Relaxed point defects in Zr2VAl3 (R-3m)

Each is one defect in a periodic cell, named by the atoms that it adds and removes. Nearby atoms may have rearranged, and its site needn't be the most stable one. Unless it was free, the lattice is the bulk crystal's, which may come from another functional.

One Zr vacancy (Al24V8Zr15, net moment 2.2 μB), relaxed in r2SCAN:
47
Lattice="5.3317 -9.2347 0 -10.6633 0 0 21.3266 -12.3129 -8.7196" pbc="T T T"
Zr 15.995 -18.473 -8.208
Zr 21.327 -18.469 -8.202
Zr 13.326 -13.85 -8.208
Zr 18.664 -13.85 -8.208
Al 10.663 -13.857 -6.568
Al 9.326 -11.541 -6.568
Al 12 -11.541 -6.568
Al 13.334 -18.467 -6.548
Al 18.656 -18.467 -6.548
Al 12.001 -16.158 -6.548
Al 14.669 -16.157 -6.534
Al 17.321 -16.157 -6.534
Al 19.989 -16.158 -6.548
Al 15.995 -13.86 -6.534
Al 14.662 -11.549 -6.548
Al 17.328 -11.549 -6.548
Zr 8.069 -13.811 -4.856
Zr 13.257 -13.811 -4.856
Zr 10.663 -9.318 -4.856
Zr 5.332 -9.235 -4.866
V 15.995 -15.391 -4.362
V 2.718 -10.744 -4.356
V 7.945 -10.744 -4.356
V 5.332 -6.217 -4.356
Zr 5.332 -12.318 -3.849
Zr 2.662 -7.693 -3.849
Zr 8.002 -7.693 -3.849
Al -1.364 -9.964 -2.165
Al 1.364 -9.964 -2.165
Al 4.008 -9.999 -2.155
Al 6.655 -9.999 -2.155
Al 0 -7.694 -2.176
Al 5.332 -7.706 -2.155
Al -3.979 -5.434 -2.165
Al -1.331 -5.388 -2.176
Al 1.331 -5.388 -2.176
Al 3.979 -5.434 -2.165
Al -2.615 -3.072 -2.165
Al 2.615 -3.072 -2.165
Zr -5.332 -3.078 -0.681
Zr -2.665 -7.695 -0.502
Zr 2.665 -7.695 -0.502
Zr 0 -3.08 -0.502
V 5.332 -9.235 -0.002
V -7.977 -4.606 -0.001
V -2.686 -4.606 -0.001
V -5.332 -0.023 -0.001

One V vacancy (Al24V7Zr16, net moment 5.5 μB), relaxed in r2SCAN:
47
Lattice="5.3317 -9.2347 0 -10.6633 0 0 21.3266 -12.3129 -8.7196" pbc="T T T"
Zr 21.327 -18.469 -8.203
Zr 15.995 -18.43 -8.212
Zr 13.363 -13.872 -8.212
Zr 18.627 -13.872 -8.212
Al 10.663 -13.839 -6.576
Al 9.342 -11.55 -6.576
Al 11.985 -11.55 -6.576
Al 9.333 -16.155 -6.542
Al 11.994 -16.155 -6.542
Al 14.661 -16.161 -6.541
Al 17.329 -16.161 -6.541
Al 15.995 -13.851 -6.541
Al 6.671 -11.544 -6.542
Al 14.656 -11.544 -6.542
Al 8.001 -9.24 -6.542
Al 13.325 -9.24 -6.542
Zr 8.01 -13.845 -4.895
Zr 13.317 -13.845 -4.895
Zr 10.663 -9.249 -4.895
Zr 5.332 -9.235 -4.827
V 7.997 -10.774 -4.36
V 13.329 -10.774 -4.36
V 5.332 -6.156 -4.36
V 10.663 -6.156 -4.36
Zr 10.663 -12.313 -3.892
Zr 5.332 -12.298 -3.824
Zr 2.678 -7.703 -3.824
Zr 7.985 -7.703 -3.824
Al 2.67 -12.308 -2.177
Al 7.994 -12.308 -2.177
Al 1.339 -10.003 -2.177
Al 9.324 -10.003 -2.177
Al 0 -7.696 -2.179
Al -1.334 -5.386 -2.179
Al 1.334 -5.386 -2.179
Al 4.001 -5.393 -2.177
Al 6.662 -5.393 -2.177
Al 4.01 -9.998 -2.144
Al 6.653 -9.998 -2.144
Al 5.332 -7.709 -2.144
Zr -2.632 -7.676 -0.508
Zr 2.632 -7.676 -0.508
Zr -5.332 -3.078 -0.517
Zr 0 -3.117 -0.508
V -2.666 -4.617 0
V 2.666 -4.617 0
V -5.332 0 0

One Al vacancy (Al23V8Zr16), relaxed in r2SCAN:
47
Lattice="5.3317 -9.2347 0 -10.6633 0 0 21.3266 -12.3129 -8.7196" pbc="T T T"
V 13.329 -16.929 -8.718
V 10.669 -12.313 -8.719
V 15.989 -12.313 -8.719
Zr 16.008 -18.457 -8.22
Zr 21.314 -18.457 -8.22
Zr 13.329 -13.853 -8.207
Zr 18.661 -13.837 -8.182
Al 17.328 -16.16 -6.55
Al 19.993 -16.16 -6.55
Al 11.996 -16.165 -6.534
Al 14.663 -16.165 -6.534
Al 10.663 -13.852 -6.54
Al 15.995 -13.852 -6.54
Al 9.331 -11.54 -6.545
Al 11.997 -11.544 -6.529
Al 14.662 -11.544 -6.529
Al 17.327 -11.54 -6.545
Al 7.997 -9.235 -6.539
Al 13.329 -9.235 -6.54
Zr 7.997 -13.851 -4.872
Zr 13.329 -13.868 -4.898
Zr 5.319 -9.248 -4.859
Zr 10.676 -9.248 -4.859
V 5.338 -15.391 -4.361
V 10.657 -15.391 -4.361
V 7.997 -10.776 -4.361
V 2.666 -10.834 -4.301
Zr 5.392 -12.318 -3.86
Zr 10.603 -12.318 -3.86
Zr 2.666 -7.713 -3.854
Zr 7.997 -7.691 -3.841
Al 6.666 -9.997 -2.181
Al 9.329 -9.997 -2.181
Al 0 -7.696 -2.18
Al 5.332 -7.696 -2.18
Al 1.335 -5.395 -2.178
Al 3.997 -5.395 -2.178
Al -1.343 -5.304 -2.23
Al 6.675 -5.304 -2.23
Al 2.666 -3.078 -2.179
Al 1.344 -10.087 -2.13
Al 3.988 -10.087 -2.13
Zr -2.666 -7.678 -0.505
Zr 2.666 -7.701 -0.519
Zr -5.393 -3.074 -0.499
Zr 0.061 -3.074 -0.499
V -2.666 -4.556 -0.06
